Relaxed surfaces of NiCo7 (Fm-3m)

Miller indices refer to the conventional cell with roughly a = 7.0 Å. A slab's termination, or an adsorbate's site, needn't be the most stable one. Unless it was free, the lattice is the bulk crystal's, which may come from another functional.

A (111) slab (21 Co and 3 Ni atoms, net moment 38.6 μB), relaxed in RPBE with the first 12 atoms held:
24
Lattice="5.0257 0 0 -2.5128 4.3524 0 0 0 24.2786" pbc="T T F"
Ni 0 0 5.772
Co 2.513 0 5.805
Co -1.256 2.176 5.805
Co 1.256 2.176 5.805
Co 0 1.452 7.778
Co 2.513 1.451 7.794
Co -1.255 3.626 7.778
Co 1.255 3.626 7.778
Co 1.256 0.725 9.863
Co 3.769 0.725 9.863
Ni 0 2.902 9.863
Co 2.513 2.902 9.863
Co 0 0 11.91
Co 2.513 0.005 11.892
Co 1.261 2.174 11.892
Co 3.765 2.174 11.892
Co 0 1.451 13.985
Ni 2.513 1.451 13.962
Co -1.257 3.627 13.985
Co 1.257 3.627 13.985
Co 1.256 0.725 15.964
Co 3.77 0.725 15.964
Co 0 2.902 15.991
Co 2.513 2.902 15.964

A (111) slab with H2O added as an adsorbate (63 Co, 2 H, 9 Ni and 1 O atoms, net moment 114 μB), relaxed in RPBE with the first 36 atoms held:
75
Lattice="0 8.7047 0 -7.5385 4.3524 0 0 0 24.2786" pbc="T T F"
Ni 0 0 5.772
Co -3.769 2.176 5.805
Co -1.256 2.176 5.805
Co -5.026 4.352 5.805
Ni -2.513 4.352 5.772
Co 0 4.352 5.805
Co -6.282 6.529 5.805
Co -3.769 6.529 5.805
Co -1.256 6.529 5.805
Ni -5.026 8.705 5.772
Co -2.513 8.705 5.805
Co -6.282 10.881 5.805
Co -2.513 1.451 7.794
Co 0 1.452 7.778
Co -6.281 3.626 7.778
Co -3.77 3.626 7.778
Co -1.255 3.626 7.778
Co -5.026 5.803 7.794
Co -2.513 5.804 7.778
Co 0 5.803 7.794
Co -6.283 7.979 7.778
Co -3.768 7.979 7.778
Co -1.258 7.979 7.778
Co -5.026 10.157 7.778
Co -1.256 0.725 9.863
Ni -5.026 2.902 9.863
Co -2.513 2.902 9.863
Ni 0 2.902 9.863
Co -6.282 5.078 9.863
Co -3.769 5.078 9.863
Co -1.256 5.078 9.863
Co -5.026 7.254 9.863
Ni -2.513 7.254 9.863
Co 0 7.254 9.863
Co -6.282 9.43 9.863
Co -3.769 9.43 9.863
Co -0.001 0.007 11.909
Co -1.26 2.175 11.891
Co -2.507 4.349 11.91
Co -5.025 4.357 11.885
Co -0.001 4.356 11.891
Co -6.279 6.527 11.89
Co -3.773 6.525 11.885
Co -1.252 6.527 11.885
Co -5.032 8.701 11.909
Co -2.514 8.71 11.885
Co -6.288 10.879 11.885
Co -3.766 10.878 11.885
Ni -2.514 1.452 13.949
Ni -5.025 5.803 13.945
Ni -0.002 5.803 13.949
Co -0.001 1.468 14.002
Co -6.284 3.627 13.97
Co -3.767 3.627 13.973
Co -1.245 3.62 14.006
Co -2.513 5.801 13.973
Co -6.298 7.971 14.002
Co -3.771 7.98 13.97
Co -1.256 7.98 13.97
Co -5.026 10.154 13.97
Co -2.531 2.898 15.948
Co -6.273 5.062 15.94
Co -1.262 5.095 15.947
Co -5.009 7.254 15.941
Co -6.272 9.446 15.942
Co -1.265 9.413 15.943
Co -3.77 5.078 15.952
Co -2.515 7.255 15.979
Co 0 7.259 15.954
Co -3.775 9.427 15.953
Co -5.028 11.606 15.979
Co -0.002 2.902 16.106
O -7.496 7.23 18.464
H -7.344 6.284 18.644
H -6.636 7.652 18.643

A (111) slab with H2O added as an adsorbate (63 Co, 2 H, 9 Ni and 1 O atoms, net moment 114 μB), relaxed in RPBE with the first 36 atoms held:
75
Lattice="0 8.7047 0 -7.5385 4.3524 0 0 0 24.2786" pbc="T T F"
Co -1.257 0.725 5.796
Co -5.026 2.902 5.771
Co -2.513 2.901 5.796
Co 0 2.902 5.771
Co -6.282 5.078 5.796
Co -3.769 5.078 5.796
Co -1.256 5.078 5.796
Co -5.026 7.254 5.796
Co -2.513 7.254 5.771
Co 0 7.254 5.796
Co -6.282 9.43 5.796
Co -3.769 9.43 5.796
Co 0 1.449 7.777
Ni -2.513 1.451 7.798
Co -6.283 3.628 7.777
Co -3.768 3.628 7.777
Co -1.258 3.628 7.777
Ni -5.026 5.803 7.798
Co -2.513 5.802 7.777
Ni 0 5.803 7.798
Co -6.281 7.98 7.777
Co -3.77 7.98 7.777
Co -1.255 7.98 7.777
Co -5.026 10.154 7.777
Co 0 0 9.863
Co -3.769 2.176 9.863
Co -1.256 2.176 9.863
Co -5.026 4.352 9.863
Co -2.513 4.352 9.863
Co 0 4.352 9.863
Co -6.282 6.529 9.863
Co -3.769 6.529 9.863
Co -1.256 6.529 9.863
Co -5.026 8.705 9.863
Co -2.513 8.705 9.863
Co -6.282 10.881 9.863
Co -1.257 0.725 11.884
Ni -5.026 2.902 11.911
Co -2.516 2.902 11.89
Ni -0.001 2.9 11.906
Co -6.28 5.077 11.889
Co -3.771 5.077 11.889
Co -1.256 5.077 11.884
Co -5.026 7.247 11.891
Ni -2.512 7.253 11.906
Co -6.282 9.429 11.884
Co -3.769 9.429 11.884
Co -7.535 11.607 11.89
Co -6.268 3.632 14.001
Co -3.783 3.632 14.001
Co -1.257 3.625 13.973
Co -7.538 5.802 13.973
Co -5.026 5.787 13.981
Co -2.514 5.802 13.973
Co 0 5.801 13.953
Co -6.281 7.975 13.975
Co -3.77 7.975 13.975
Co -1.256 7.977 13.973
Co -5.026 10.154 13.969
Co -2.513 10.154 13.953
Co -1.26 2.174 15.944
Co 0 4.35 15.945
Co -6.294 6.537 15.939
Co -3.757 6.537 15.939
Co -1.252 6.526 15.944
Co -2.513 8.702 15.945
Co -6.29 10.863 15.933
Co -3.761 10.863 15.933
Co -5.026 4.353 16.045
Ni -2.495 4.35 15.973
Ni -5.026 8.703 15.98
Ni -0.018 8.703 15.973
O -5.026 4.338 18.449
H -5.796 3.763 18.614
H -4.255 3.763 18.614

A (111) slab with H2O added as an adsorbate (63 Co, 2 H, 9 Ni and 1 O atoms, net moment 114 μB), relaxed in RPBE with the first 36 atoms held:
75
Lattice="0 8.7047 0 -7.5385 4.3524 0 0 0 24.2786" pbc="T T F"
Co -1.257 0.725 5.796
Co -5.026 2.902 5.771
Co -2.513 2.901 5.796
Co 0 2.902 5.771
Co -6.282 5.078 5.796
Co -3.769 5.078 5.796
Co -1.256 5.078 5.796
Co -5.026 7.254 5.796
Co -2.513 7.254 5.771
Co 0 7.254 5.796
Co -6.282 9.43 5.796
Co -3.769 9.43 5.796
Co 0 1.449 7.777
Ni -2.513 1.451 7.798
Co -6.283 3.628 7.777
Co -3.768 3.628 7.777
Co -1.258 3.628 7.777
Ni -5.026 5.803 7.798
Co -2.513 5.802 7.777
Ni 0 5.803 7.798
Co -6.281 7.98 7.777
Co -3.77 7.98 7.777
Co -1.255 7.98 7.777
Co -5.026 10.154 7.777
Co 0 0 9.863
Co -3.769 2.176 9.863
Co -1.256 2.176 9.863
Co -5.026 4.352 9.863
Co -2.513 4.352 9.863
Co 0 4.352 9.863
Co -6.282 6.529 9.863
Co -3.769 6.529 9.863
Co -1.256 6.529 9.863
Co -5.026 8.705 9.863
Co -2.513 8.705 9.863
Co -6.282 10.881 9.863
Co -1.256 0.724 11.887
Co -2.512 2.9 11.885
Ni 0 2.897 11.912
Co -6.283 5.077 11.887
Co -3.77 5.077 11.885
Co -1.256 5.076 11.884
Co -5.026 7.253 11.885
Ni -2.51 7.254 11.911
Co 0 7.253 11.886
Co -6.282 9.429 11.884
Co -3.769 9.429 11.885
Ni -5.029 11.607 11.911
Co 0 1.438 13.999
Co -2.513 1.45 13.953
Co -3.77 3.624 13.975
Co -1.256 3.623 13.977
Co -5.026 5.803 13.953
Co -2.513 5.802 13.974
Co 0 5.799 13.95
Co -6.283 7.975 13.977
Co -3.768 7.977 13.975
Co -1.245 7.984 13.996
Co -5.025 10.155 13.974
Co -6.294 12.337 13.996
Co -1.267 2.185 15.941
Co -5.01 4.35 15.935
Co 0 4.354 15.944
Co -6.272 6.538 15.941
Co -3.766 6.527 15.945
Co -1.263 6.513 15.935
Co -2.529 8.702 15.935
Co -6.276 10.866 15.935
Co -3.772 10.879 15.945
Ni -2.514 4.351 15.983
Ni -5.025 8.704 15.983
Ni 0 8.703 16.063
O 0 8.681 18.593
H -0.768 8.103 18.754
H -6.771 12.455 18.754

A (111) slab with NH3 added as an adsorbate (63 Co, 3 H, 1 N and 9 Ni atoms, net moment 114.1 μB), relaxed in RPBE with the first 36 atoms held:
76
Lattice="0 8.7047 0 -7.5385 4.3524 0 0 0 24.2786" pbc="T T F"
Ni 0 0 5.772
Co -3.769 2.176 5.805
Co -1.256 2.176 5.805
Co -5.026 4.352 5.805
Ni -2.513 4.352 5.772
Co 0 4.352 5.805
Co -6.282 6.529 5.805
Co -3.769 6.529 5.805
Co -1.256 6.529 5.805
Ni -5.026 8.705 5.772
Co -2.513 8.705 5.805
Co -6.282 10.881 5.805
Co -2.513 1.451 7.794
Co 0 1.452 7.778
Co -6.281 3.626 7.778
Co -3.77 3.626 7.778
Co -1.255 3.626 7.778
Co -5.026 5.803 7.794
Co -2.513 5.804 7.778
Co 0 5.803 7.794
Co -6.283 7.979 7.778
Co -3.768 7.979 7.778
Co -1.258 7.979 7.778
Co -5.026 10.157 7.778
Co -1.256 0.725 9.863
Ni -5.026 2.902 9.863
Co -2.513 2.902 9.863
Ni 0 2.902 9.863
Co -6.282 5.078 9.863
Co -3.769 5.078 9.863
Co -1.256 5.078 9.863
Co -5.026 7.254 9.863
Ni -2.513 7.254 9.863
Co 0 7.254 9.863
Co -6.282 9.43 9.863
Co -3.769 9.43 9.863
Co -3.766 2.174 11.891
Co -1.259 2.172 11.885
Co -7.53 4.348 11.912
Co -2.521 4.348 11.912
Co -5.026 4.356 11.891
Co -0.003 4.357 11.885
Co -6.277 6.529 11.885
Co -3.774 6.529 11.885
Co -1.254 6.524 11.885
Co -5.026 8.714 11.912
Co -2.51 8.709 11.885
Co -6.285 10.879 11.891
Ni -2.513 1.451 13.945
Ni -5.026 5.803 13.945
Ni 0 5.803 13.945
Co 0 1.449 13.969
Co -6.262 3.616 14.011
Co -3.789 3.616 14.011
Co -1.258 3.628 13.969
Co -2.513 5.801 13.969
Co -6.281 7.98 13.969
Co -3.771 7.98 13.969
Co -1.255 7.98 13.969
Co -5.026 10.178 14.011
Co -2.492 2.899 15.941
Co -6.29 5.097 15.941
Co -3.761 5.097 15.941
Co -0.021 7.252 15.941
Co -6.294 9.413 15.941
Co -3.757 9.413 15.941
Co -1.251 0.722 15.953
Co 0 2.902 15.98
Co -1.262 5.075 15.953
Co -5.026 7.26 15.953
Co -2.513 7.254 15.98
Co -5.026 2.902 16.186
N -5.026 2.902 18.337
H -5.853 3.379 18.7
H -4.199 3.379 18.7
H -5.026 10.651 18.7

A (111) slab with NH3 added as an adsorbate (63 Co, 3 H, 1 N and 9 Ni atoms, net moment 114 μB), relaxed in RPBE with the first 36 atoms held:
76
Lattice="0 8.7047 0 -7.5385 4.3524 0 0 0 24.2786" pbc="T T F"
Co -1.257 0.725 5.796
Co -5.026 2.902 5.771
Co -2.513 2.901 5.796
Co 0 2.902 5.771
Co -6.282 5.078 5.796
Co -3.769 5.078 5.796
Co -1.256 5.078 5.796
Co -5.026 7.254 5.796
Co -2.513 7.254 5.771
Co 0 7.254 5.796
Co -6.282 9.43 5.796
Co -3.769 9.43 5.796
Co 0 1.449 7.777
Ni -2.513 1.451 7.798
Co -6.283 3.628 7.777
Co -3.768 3.628 7.777
Co -1.258 3.628 7.777
Ni -5.026 5.803 7.798
Co -2.513 5.802 7.777
Ni 0 5.803 7.798
Co -6.281 7.98 7.777
Co -3.77 7.98 7.777
Co -1.255 7.98 7.777
Co -5.026 10.154 7.777
Co 0 0 9.863
Co -3.769 2.176 9.863
Co -1.256 2.176 9.863
Co -5.026 4.352 9.863
Co -2.513 4.352 9.863
Co 0 4.352 9.863
Co -6.282 6.529 9.863
Co -3.769 6.529 9.863
Co -1.256 6.529 9.863
Co -5.026 8.705 9.863
Co -2.513 8.705 9.863
Co -6.282 10.881 9.863
Co -1.257 0.725 11.889
Ni -5.027 2.902 11.906
Co -2.512 2.892 11.893
Co -6.28 5.079 11.884
Co -3.769 5.077 11.884
Co -1.256 5.077 11.884
Ni -7.536 7.254 11.906
Co -5.02 7.257 11.894
Ni -2.512 7.256 11.913
Co -0.005 7.257 11.894
Co -6.283 9.431 11.884
Co -3.768 9.43 11.889
Co -6.283 3.628 13.972
Co -3.766 3.626 13.971
Co -1.258 3.626 13.971
Co -7.538 5.803 13.969
Co -5.024 5.803 13.951
Co -2.512 5.805 13.969
Co 0 5.803 13.951
Co -6.28 7.98 13.972
Co -3.748 7.99 14.011
Co -1.275 7.99 14.011
Co -2.512 10.133 13.985
Co -5.025 10.155 13.968
Co -3.782 2.189 15.93
Co -1.241 2.189 15.93
Co -5.023 4.348 15.946
Co -0.001 4.348 15.946
Co -6.278 6.528 15.941
Co -3.78 6.509 15.931
Co -1.244 6.509 15.931
Co -6.284 10.881 15.942
Ni -2.512 4.349 15.983
Ni -7.513 4.357 15.971
Ni -5.049 8.709 15.971
Co -2.512 8.707 16.119
N -2.51 8.701 18.285
H -3.325 8.201 18.648
H -1.67 8.244 18.647
H -2.535 9.653 18.658

A (111) slab with NH3 added as an adsorbate (63 Co, 3 H, 1 N and 9 Ni atoms, net moment 114 μB), relaxed in RPBE with the first 36 atoms held:
76
Lattice="0 8.7047 0 -7.5385 4.3524 0 0 0 24.2786" pbc="T T F"
Co -1.257 0.725 5.796
Co -5.026 2.902 5.771
Co -2.513 2.901 5.796
Co 0 2.902 5.771
Co -6.282 5.078 5.796
Co -3.769 5.078 5.796
Co -1.256 5.078 5.796
Co -5.026 7.254 5.796
Co -2.513 7.254 5.771
Co 0 7.254 5.796
Co -6.282 9.43 5.796
Co -3.769 9.43 5.796
Co 0 1.449 7.777
Ni -2.513 1.451 7.798
Co -6.283 3.628 7.777
Co -3.768 3.628 7.777
Co -1.258 3.628 7.777
Ni -5.026 5.803 7.798
Co -2.513 5.802 7.777
Ni 0 5.803 7.798
Co -6.281 7.98 7.777
Co -3.77 7.98 7.777
Co -1.255 7.98 7.777
Co -5.026 10.154 7.777
Co 0 0 9.863
Co -3.769 2.176 9.863
Co -1.256 2.176 9.863
Co -5.026 4.352 9.863
Co -2.513 4.352 9.863
Co 0 4.352 9.863
Co -6.282 6.529 9.863
Co -3.769 6.529 9.863
Co -1.256 6.529 9.863
Co -5.026 8.705 9.863
Co -2.513 8.705 9.863
Co -6.282 10.881 9.863
Co -1.255 0.725 11.886
Ni -5.031 2.904 11.916
Co -2.513 2.901 11.885
Ni 0 2.896 11.916
Co -6.283 5.077 11.886
Co -3.769 5.078 11.885
Co -1.256 5.078 11.885
Co -5.026 7.254 11.885
Ni -2.508 7.257 11.916
Co 0 7.255 11.886
Co -6.282 9.43 11.885
Co -3.769 9.43 11.885
Co -2.514 1.452 13.947
Co -5.024 5.804 13.947
Co 0 5.801 13.947
Co 0 1.425 14.006
Co -6.305 3.64 14.006
Co -3.772 3.627 13.974
Co -1.255 3.624 13.974
Co -2.511 5.806 13.974
Co -6.284 7.977 13.974
Co -3.766 7.979 13.974
Co -1.234 7.992 14.006
Co -5.027 10.158 13.974
Co -3.77 2.177 15.945
Co -1.27 2.196 15.931
Co -5.002 4.354 15.931
Co 0 4.351 15.945
Co -6.269 6.549 15.93
Co -3.768 6.529 15.945
Co -1.267 6.507 15.931
Co -2.537 8.706 15.93
Co -6.271 10.859 15.93
Ni -2.513 4.352 15.984
Ni -5.026 8.705 15.984
Ni 0 0 16.171
N 0 0 18.289
H -6.765 4.912 18.655
H -0.871 9.095 18.655
H -7.441 12.107 18.655
